Relaxed structures from a DFT study of an O vacancy holding one H in amorphous InGaZnO4

They can include metastable forms and reference structures, such as a clean host or a free molecule. Learned potentials proposed many of the starting structures, and made any amorphous part.

A periodic cell (Ga24HIn24O95Zn24, charge +1), relaxed in r2SCAN:
168
Lattice="12.9211 0 0 0 12.9211 0 0 0 12.9211" pbc="T T T"
Zn 11.934 5.223 0.048
O 3.649 12.32 0.121
Ga 8.871 6.856 0.192
O 9.074 11.483 0.184
O 8.369 3.695 0.307
In 3.723 4.726 0.506
O 2.804 6.762 0.478
O 5.823 7.666 0.494
Ga 9.984 0.104 0.566
Ga 4.092 8.181 0.785
O 11.453 9.72 0.936
O 1.268 11.191 0.888
O 6.453 1.48 1.187
O 5.829 4.819 1.161
O 3.481 2.501 1.383
In 7.759 10.024 1.437
O 9.613 1.633 1.503
O 0.516 2.638 1.533
O 12.88 5.909 1.542
In 12.077 7.843 1.5
Ga 12.501 11.077 1.505
Ga 7.932 2.469 1.639
O 11.457 12.62 1.597
O 3.779 9.725 1.696
O 8.135 6.539 1.892
Ga 6.216 6.487 1.972
In 11.436 2.714 2.059
In 2.959 11.573 2.052
Zn 1.685 6.536 2.283
Zn 4.918 1.517 2.425
Ga 2.014 3.207 2.377
O 2.849 4.88 2.431
O 0.94 8.447 2.547
O 4.503 7.269 2.599
O 10.787 4.462 2.911
O 6.278 9.925 2.87
Zn 9.406 5.75 3.116
O 3.754 0.134 3.195
O 9.001 10.085 3.223
O 10.806 7.384 3.285
O 8.111 2.962 3.367
O 12.475 10.888 3.374
Zn 12.245 5.435 3.687
In 4.256 9.152 3.662
O 4.975 2.837 3.81
In 11.176 12.521 3.814
O 11.515 1.706 3.942
O 6.198 5.918 3.949
Ga 0.89 9.712 3.882
Zn 3.996 5.933 3.959
O 2.537 10.611 3.993
O 9.086 0.19 4.063
O 1.88 2.73 4.138
Ga 9.905 8.728 4.118
O 1.041 6.064 4.177
Zn 9.567 2.119 4.351
In 6.644 3.896 4.396
Ga 7.242 9.723 4.385
O 8.201 8.19 4.778
Ga 3.538 3.006 4.936
O 8.653 5.35 4.958
O 0.855 0.136 5.144
O 3.4 7.641 5.117
In 2.897 12.691 5.062
Ga 7.376 6.666 5.224
In 0.175 2.35 5.327
O 5.485 9.476 5.338
Ga 7.806 12.774 5.274
Ga 1.627 7.231 5.397
O 6.055 0.19 5.522
O 12.053 4.269 5.479
O 3.809 4.743 5.481
O 0.645 8.804 5.506
O 7.703 10.914 5.735
O 10.588 9.404 5.779
O 11.173 12.224 5.899
O 3.559 1.587 6.12
O 9.508 2.702 6.18
O 6.383 3.495 6.383
In 10.13 4.68 6.382
Zn 4.696 8.031 6.629
In 9.638 11.052 6.571
In 5.508 11.209 6.679
Ga 12.809 12.567 6.656
O 6.487 6.929 6.83
O 3.455 11.63 6.753
O 10.818 6.742 6.907
In 12.082 8.396 6.892
In 5.679 1.644 7.045
O 8.624 12.891 7.017
O 1.565 3.587 7.098
Zn 0.07 4.929 7.053
O 1.204 6.553 7.136
O 12.873 1.407 7.221
In 3.011 5.109 7.33
Zn 6.719 5.041 7.46
Ga 9.083 1.682 7.595
O 0.251 11.093 7.69
Zn 2.383 1.942 7.787
O 8.686 5.253 7.954
O 3.835 6.908 8.034
O 5.445 9.585 8.033
Zn 2.185 11.089 8.098
Ga 9.498 6.916 8.21
O 11.561 4.283 8.262
O 8.716 8.594 8.312
O 5.803 12.63 8.252
Zn 6.81 8.272 8.391
O 7.526 2.019 8.577
O 4.357 2.061 8.599
Zn 12.105 2.412 8.651
Zn 1.842 7.726 8.713
O 10.348 1.598 8.891
O 12.707 8.49 8.929
O 2.713 9.415 8.931
O 2.171 0.382 8.996
O 6.057 4.878 9.23
Zn 7.393 0.119 9.287
O 3.181 4.435 9.332
In 4.231 0.155 9.599
Zn 7.828 3.781 9.636
Ga 4.411 9.541 9.618
In 12.514 10.527 9.657
O 10.303 6.614 9.834
Zn 9.102 9.788 9.809
O 9.026 11.925 9.778
Ga 10.927 4.862 9.887
In 4.488 6.284 9.966
O 11.996 12.584 10.032
Ga 10.303 0.306 10.163
O 0.377 2.489 10.193
In 4.855 3.346 10.167
O 5.587 8.12 10.19
Ga 0.805 0.415 10.318
O 2.199 6.626 10.396
In 1.424 4.44 10.457
O 4.235 11.163 10.543
O 1.251 11.358 10.505
O 9.582 3.828 10.558
H 7.664 9.797 10.558
O 10.837 9.617 10.686
O 12.439 5.342 10.941
In 11.776 7.598 10.868
O 6.629 12.834 11.146
O 4.405 1.541 11.272
O 6.728 3.169 11.27
Zn 7.866 11.38 11.525
O 4.803 5.016 11.637
O 9.917 1.062 11.834
O 7.676 6.213 11.878
Zn 6.725 8.354 11.868
Ga 1.965 7.577 11.95
O 3.27 8.925 11.997
In 2.406 10.817 12.047
O 1.064 0.773 12.113
Zn 6.292 1.495 12.185
Ga 9.702 2.946 12.162
O 2.131 3.657 12.25
O 0.284 8.174 12.206
Zn 5.269 11.661 12.216
Zn 0.265 2.55 12.417
Ga 6.763 4.705 12.422
Zn 10.154 9.846 12.524
In 2.901 1.442 12.668
O 6.538 10.361 12.656
O 10.713 6.821 12.846
O 11.389 3.344 12.86
O 8.607 8.699 12.904

A periodic cell (Ga24HIn24O95Zn24, charge +1), relaxed in HSE06:
168
Lattice="12.9211 0 0 0 12.9211 0 0 0 12.9211" pbc="T T T"
Zn 11.918 5.25 0.042
O 8.604 8.714 0.012
O 3.645 12.308 0.118
Ga 8.859 6.872 0.195
O 9.089 11.488 0.208
O 8.358 3.655 0.301
In 3.71 4.739 0.49
O 2.806 6.772 0.479
O 5.812 7.665 0.482
Ga 10.004 0.105 0.579
Ga 4.091 8.183 0.791
O 11.481 9.717 0.932
O 1.283 11.198 0.906
O 5.807 4.829 1.135
O 6.46 1.475 1.194
O 3.466 2.481 1.375
In 7.753 10.043 1.441
O 9.632 1.625 1.525
O 0.506 2.662 1.54
O 12.862 5.933 1.54
In 12.058 7.848 1.525
Ga 12.519 11.071 1.516
Ga 7.946 2.446 1.649
O 11.473 12.61 1.602
O 3.772 9.709 1.718
O 8.124 6.524 1.886
Ga 6.212 6.483 1.957
In 11.438 2.738 2.062
In 2.974 11.559 2.055
Zn 1.667 6.533 2.276
Zn 4.912 1.522 2.421
Ga 2.018 3.202 2.37
O 2.846 4.877 2.411
O 4.527 7.272 2.609
O 0.913 8.449 2.565
O 10.788 4.467 2.91
O 6.276 9.947 2.864
Zn 9.396 5.743 3.12
O 3.768 0.114 3.19
O 8.986 10.07 3.223
O 10.791 7.386 3.286
O 8.104 2.943 3.376
O 12.498 10.908 3.381
Zn 12.236 5.446 3.701
In 4.26 9.151 3.668
O 4.964 2.844 3.808
In 11.223 12.557 3.799
O 11.538 1.726 3.938
O 6.206 5.884 3.945
Ga 0.894 9.716 3.89
Zn 4.004 5.923 3.954
O 2.54 10.605 3.994
O 9.121 0.181 4.088
O 1.884 2.737 4.134
Ga 9.878 8.714 4.115
O 1.04 6.074 4.177
Zn 9.582 2.119 4.364
In 6.638 3.874 4.395
Ga 7.233 9.723 4.373
O 8.174 8.182 4.761
Ga 3.535 3.012 4.94
O 8.664 5.355 4.971
In 2.915 12.724 5.047
O 3.398 7.647 5.116
O 0.894 0.169 5.173
Ga 7.371 6.651 5.215
In 0.186 2.374 5.335
O 5.487 9.487 5.33
Ga 7.816 12.781 5.272
Ga 1.629 7.232 5.398
O 6.078 0.198 5.547
O 12.036 4.276 5.484
O 3.797 4.744 5.489
O 0.648 8.806 5.525
O 7.707 10.919 5.714
O 10.569 9.377 5.779
O 11.228 12.191 5.857
O 3.577 1.597 6.121
O 9.504 2.699 6.195
O 6.384 3.489 6.374
In 10.121 4.672 6.397
In 9.663 11.07 6.469
Zn 4.703 8.011 6.623
In 5.53 11.21 6.676
O 3.48 11.621 6.697
Ga 12.825 12.596 6.661
O 6.487 6.921 6.819
O 10.815 6.735 6.921
In 12.065 8.378 6.881
O 8.666 12.871 7
In 5.694 1.648 7.056
O 1.56 3.581 7.066
Zn 0.059 4.922 7.057
O 1.21 6.539 7.131
O 12.794 1.431 7.195
In 2.997 5.101 7.33
Zn 6.719 5.035 7.462
Ga 9.096 1.66 7.6
O 0.276 11.117 7.683
Zn 2.421 1.986 7.81
Zn 2.189 10.885 7.864
O 8.686 5.248 7.96
O 3.84 6.875 8.032
O 5.439 9.582 8.016
Ga 9.499 6.903 8.225
O 11.556 4.288 8.274
O 8.706 8.564 8.341
O 5.781 12.621 8.258
Zn 6.804 8.27 8.392
O 7.531 1.998 8.563
O 4.389 2.064 8.601
Zn 12.091 2.41 8.67
Zn 1.831 7.685 8.725
O 10.33 1.593 8.917
O 12.696 8.514 8.9
O 2.715 9.374 8.905
O 2.163 0.483 9.046
O 6.038 4.865 9.224
Zn 7.365 0.116 9.31
O 3.143 4.405 9.319
In 4.188 0.155 9.58
Zn 7.826 3.76 9.643
Ga 4.408 9.547 9.6
In 12.549 10.535 9.652
O 10.324 6.614 9.837
Zn 9.116 9.794 9.803
O 9.01 11.932 9.817
Ga 10.938 4.863 9.901
In 4.492 6.278 9.957
O 11.998 12.582 10.006
Ga 10.305 0.294 10.176
O 0.342 2.523 10.225
In 4.836 3.349 10.171
O 5.562 8.124 10.183
Ga 0.801 0.412 10.334
O 2.218 6.617 10.404
In 1.419 4.434 10.477
O 4.225 11.164 10.516
O 9.588 3.832 10.567
H 7.68 9.774 10.587
O 1.232 11.374 10.552
O 10.855 9.633 10.685
O 12.447 5.355 10.945
In 11.767 7.617 10.87
O 6.627 12.843 11.168
O 4.391 1.538 11.262
O 6.707 3.179 11.265
O 4.778 5.015 11.619
Zn 7.877 11.406 11.557
O 9.945 1.06 11.851
O 7.683 6.201 11.889
Ga 1.972 7.582 11.947
Zn 6.71 8.4 11.874
O 3.256 8.942 12.015
O 1.065 0.791 12.121
In 2.397 10.822 12.062
Zn 6.277 1.511 12.19
Ga 9.711 2.944 12.164
O 0.292 8.175 12.168
Zn 5.263 11.663 12.181
O 2.136 3.668 12.258
Zn 0.259 2.559 12.425
Ga 6.766 4.7 12.422
Zn 10.163 9.844 12.537
In 2.902 1.431 12.66
O 6.539 10.378 12.668
O 10.701 6.848 12.848
O 11.38 3.363 12.875
